Relaxed crystal structures

ScIn2S4 (Imma), relaxed in r2SCAN:
{"group": "Imma", "cell": {"a": 7.654, "b": 7.735, "c": 11.039}, "sites": [["Sc", "4c", 0.25, 0.25, 0.25], ["In", "4a", 0, 0, 0], ["In", "4e", 0, 0.25, 0.625], ["S", "8h", 0, 0.0209, 0.2423], ["S", "8i", 0.2356, 0.25, 0.0147]]}

ZnScMoS4 (Imma), relaxed in r2SCAN:
{"group": "Imma", "cell": {"a": 7.384, "b": 7.238, "c": 10.37}, "sites": [["Sc", "4c", 0.25, 0.25, 0.25], ["Mo", "4a", 0, 0, 0], ["Zn", "4e", 0, 0.25, 0.6264], ["S", "8h", 0, 0.0071, 0.2412], ["S", "8i", 0.2377, 0.25, 0.0018]]}

ZnAlMoS4 (Imm2), relaxed in r2SCAN:
{"group": "Imm2", "cell": {"a": 6.89, "b": 7.219, "c": 10.308}, "sites": [["Zn", "2a", 0, 0, 0], ["Zn", "2b", 0, 0.5, 0.2556], ["Al", "4d", 0, 0.2425, 0.6069], ["Mo", "4c", 0.2894, 0, 0.3662], ["S", "4c", 0.2423, 0, 0.6053], ["S", "4c", 0.2754, 0, 0.1251], ["S", "4d", 0, 0.2261, 0.3766], ["S", "4d", 0, 0.2384, 0.847]]}

CuHfMoS4 (Imma), relaxed in r2SCAN:
{"group": "Imma", "cell": {"a": 7.331, "b": 7.129, "c": 10.208}, "sites": [["Hf", "4c", 0.25, 0.25, 0.25], ["Mo", "4a", 0, 0, 0], ["Cu", "4e", 0, 0.25, 0.6196], ["S", "8h", 0, 0.0032, 0.2455], ["S", "8i", 0.2406, 0.25, 0.0017]]}

CuScTcS4 (Imm2), relaxed in r2SCAN:
{"group": "Imm2", "cell": {"a": 6.929, "b": 7.286, "c": 10.257}, "sites": [["Cu", "2a", 0, 0, 0], ["Cu", "2b", 0, 0.5, 0.2513], ["Sc", "4d", 0, 0.2451, 0.6064], ["Tc", "4c", 0.2841, 0, 0.3655], ["S", "4c", 0.2579, 0, 0.1293], ["S", "4c", 0.2589, 0, 0.6018], ["S", "4d", 0, 0.2204, 0.3609], ["S", "4d", 0, 0.2481, 0.8643]]}

CuTiMoS4 (Imma), relaxed in r2SCAN:
{"group": "Imma", "cell": {"a": 7.124, "b": 7.017, "c": 10.037}, "sites": [["Ti", "4c", 0.25, 0.25, 0.25], ["Mo", "4a", 0, 0, 0], ["Cu", "4e", 0, 0.25, 0.6235], ["S", "8h", 0, 0.0102, 0.2469], ["S", "8i", 0.2453, 0.25, 0.0073]]}

LaMnFeS4 (Imma), relaxed in r2SCAN:
{"group": "Imma", "cell": {"a": 7.785, "b": 7.591, "c": 10.664}, "sites": [["La", "4c", 0.25, 0.25, 0.25], ["Mn", "4a", 0, 0, 0], ["Fe", "4e", 0, 0.25, 0.623], ["S", "8h", 0, -0.0198, 0.2369], ["S", "8i", 0.2406, 0.25, -0.0155]]}

BaMnFeS4 (C2/m), relaxed in r2SCAN:
{"group": "C2/m", "cell": {"a": 11.385, "b": 8.479, "c": 8.116, "beta": 118.59}, "sites": [["Ba", "2a", 0, 0, 0], ["Ba", "2c", 0, 0, 0.5], ["Mn", "4e", 0.25, 0.25, 0], ["Fe", "4i", 0.3996, 0, 0.7054], ["S", "4i", 0.2541, 0, 0.4097], ["S", "4i", 0.2675, 0, 0.873], ["S", "8j", 0.0311, 0.2792, 0.7768]]}

ZnIrMoS4 (Imm2), relaxed in r2SCAN:
{"group": "Imm2", "cell": {"a": 6.801, "b": 7.337, "c": 10.207}, "sites": [["Zn", "2a", 0, 0, 0], ["Zn", "2b", 0, 0.5, 0.269], ["Ir", "4d", 0, 0.2453, 0.6223], ["Mo", "4c", 0.2858, 0, 0.3757], ["S", "4c", 0.2312, 0, 0.6168], ["S", "4c", 0.2779, 0, 0.1312], ["S", "4d", 0, 0.2266, 0.3883], ["S", "4d", 0, 0.2445, 0.8568]]}

LiTiMoS4 (Imma), relaxed in r2SCAN:
{"group": "Imma", "cell": {"a": 7.194, "b": 7.217, "c": 10.182}, "sites": [["Ti", "4c", 0.25, 0.25, 0.25], ["Mo", "4a", 0, 0, 0], ["Li", "4e", 0, 0.25, 0.6249], ["S", "8h", 0, 0.0187, 0.2446], ["S", "8i", 0.2387, 0.25, 0.011]]}

CuHfMoS4 (Imma), relaxed in HSE06:
{"group": "Imma", "cell": {"a": 7.368, "b": 7.182, "c": 10.242}, "sites": [["Hf", "4c", 0.25, 0.25, 0.25], ["Mo", "4a", 0, 0, 0], ["Cu", "4e", 0, 0.25, 0.6192], ["S", "8h", 0, 0.0059, 0.2445], ["S", "8i", 0.2372, 0.25, 0.0026]]}
